Relaxed surfaces of TiN (Fm-3m)

Miller indices refer to the conventional cell with roughly a = 4.2 Å. A slab's termination, or an adsorbate's site, needn't be the most stable one. Unless it was free, the lattice is the bulk crystal's, which may come from another functional.

A (100) slab with H added as an adsorbate (1 H, 16 N and 16 Ti atoms), relaxed in r2SCAN with the first 16 atoms held:
33
Lattice="5.9855 0 0 0 5.9855 0 0 0 21.0486" pbc="T T F"
N 1.496 1.496 6.063
N 4.489 1.496 6.063
N 1.496 4.489 6.063
N 4.489 4.489 6.063
Ti 0 0 6.223
Ti 2.993 0 6.223
Ti 0 2.993 6.223
Ti 2.993 2.993 6.223
N 0 0 8.186
N 2.993 0 8.186
N 0 2.993 8.186
N 2.993 2.993 8.186
Ti 1.496 1.496 8.258
Ti 4.489 1.496 8.258
Ti 1.496 4.489 8.258
Ti 4.489 4.489 8.258
Ti 0.025 0.025 10.305
Ti 2.968 0.025 10.305
Ti 0.025 2.968 10.305
Ti 2.968 2.968 10.305
N 1.496 1.496 10.359
N 4.489 1.496 10.369
N 1.496 4.489 10.369
N 4.489 4.489 10.364
Ti 4.489 1.496 12.344
Ti 1.496 4.489 12.344
Ti 4.489 4.489 12.313
N 3.002 3.002 12.457
N 5.976 3.002 12.457
N 3.002 5.976 12.457
N 5.976 5.976 12.457
Ti 1.496 1.496 12.563
H 1.497 1.497 14.309

A (100) slab with H added as an adsorbate (1 H, 16 N and 16 Ti atoms), relaxed in r2SCAN with the first 16 atoms held:
33
Lattice="5.9855 0 0 0 5.9855 0 0 0 21.0486" pbc="T T F"
N 1.496 1.496 6.063
N 4.489 1.496 6.063
N 1.496 4.489 6.063
N 4.489 4.489 6.063
Ti 0 0 6.223
Ti 2.993 0 6.223
Ti 0 2.993 6.223
Ti 2.993 2.993 6.223
N 0 0 8.186
N 2.993 0 8.186
N 0 2.993 8.186
N 2.993 2.993 8.186
Ti 1.496 1.496 8.258
Ti 4.489 1.496 8.258
Ti 1.496 4.489 8.258
Ti 4.489 4.489 8.258
Ti 0 0 10.16
Ti 2.993 0 10.297
Ti 0 2.993 10.297
Ti 2.993 2.993 10.34
N 1.485 1.485 10.375
N 4.501 1.485 10.375
N 1.485 4.501 10.375
N 4.501 4.501 10.375
Ti 1.543 1.543 12.339
Ti 4.442 1.543 12.339
Ti 1.543 4.442 12.339
Ti 4.442 4.442 12.339
N 2.993 0 12.487
N 0 2.993 12.487
N 2.993 2.993 12.536
N 0 0 12.873
H 0 0 13.902

A (100) slab (16 N and 16 Ti atoms), relaxed in HSE06+D4 with the first 16 atoms held:
32
Lattice="5.9855 0 0 0 5.9855 0 0 0 21.0486" pbc="T T F"
N 1.496 1.496 6.063
N 4.489 1.496 6.063
N 1.496 4.489 6.063
N 4.489 4.489 6.063
Ti 0 0 6.223
Ti 2.993 0 6.223
Ti 0 2.993 6.223
Ti 2.993 2.993 6.223
N 0 0 8.186
N 2.993 0 8.186
N 0 2.993 8.186
N 2.993 2.993 8.186
Ti 1.496 1.496 8.258
Ti 4.489 1.496 8.258
Ti 1.496 4.489 8.258
Ti 4.489 4.489 8.258
Ti 0 0 10.217
Ti 2.993 0 10.217
Ti 0 2.993 10.217
Ti 2.993 2.993 10.217
N 1.496 1.496 10.331
N 4.489 1.496 10.331
N 1.496 4.489 10.331
N 4.489 4.489 10.331
Ti 1.496 1.496 12.238
Ti 4.489 1.496 12.238
Ti 1.496 4.489 12.238
Ti 4.489 4.489 12.238
N 0 0 12.409
N 2.993 0 12.409
N 0 2.993 12.409
N 2.993 2.993 12.409

A (100) slab with H added as an adsorbate (1 H, 16 N and 16 Ti atoms), relaxed in HSE06+D4 with the first 16 atoms held:
33
Lattice="5.9855 0 0 0 5.9855 0 0 0 21.0486" pbc="T T F"
N 1.496 1.496 6.063
N 4.489 1.496 6.063
N 1.496 4.489 6.063
N 4.489 4.489 6.063
Ti 0 0 6.223
Ti 2.993 0 6.223
Ti 0 2.993 6.223
Ti 2.993 2.993 6.223
N 0 0 8.186
N 2.993 0 8.186
N 0 2.993 8.186
N 2.993 2.993 8.186
Ti 1.496 1.496 8.258
Ti 4.489 1.496 8.258
Ti 1.496 4.489 8.258
Ti 4.489 4.489 8.258
Ti 0.045 0.045 10.234
Ti 2.947 0.045 10.234
Ti 0.045 2.947 10.234
Ti 2.947 2.947 10.234
N 1.496 1.496 10.34
N 4.489 1.496 10.334
N 1.496 4.489 10.334
N 4.489 4.489 10.337
Ti 4.489 4.489 12.223
Ti 4.489 1.496 12.257
Ti 1.496 4.489 12.257
N 3.004 3.004 12.382
N 5.974 3.004 12.382
N 3.004 5.974 12.382
N 5.974 5.974 12.382
Ti 1.496 1.496 12.481
H 1.497 1.497 14.216
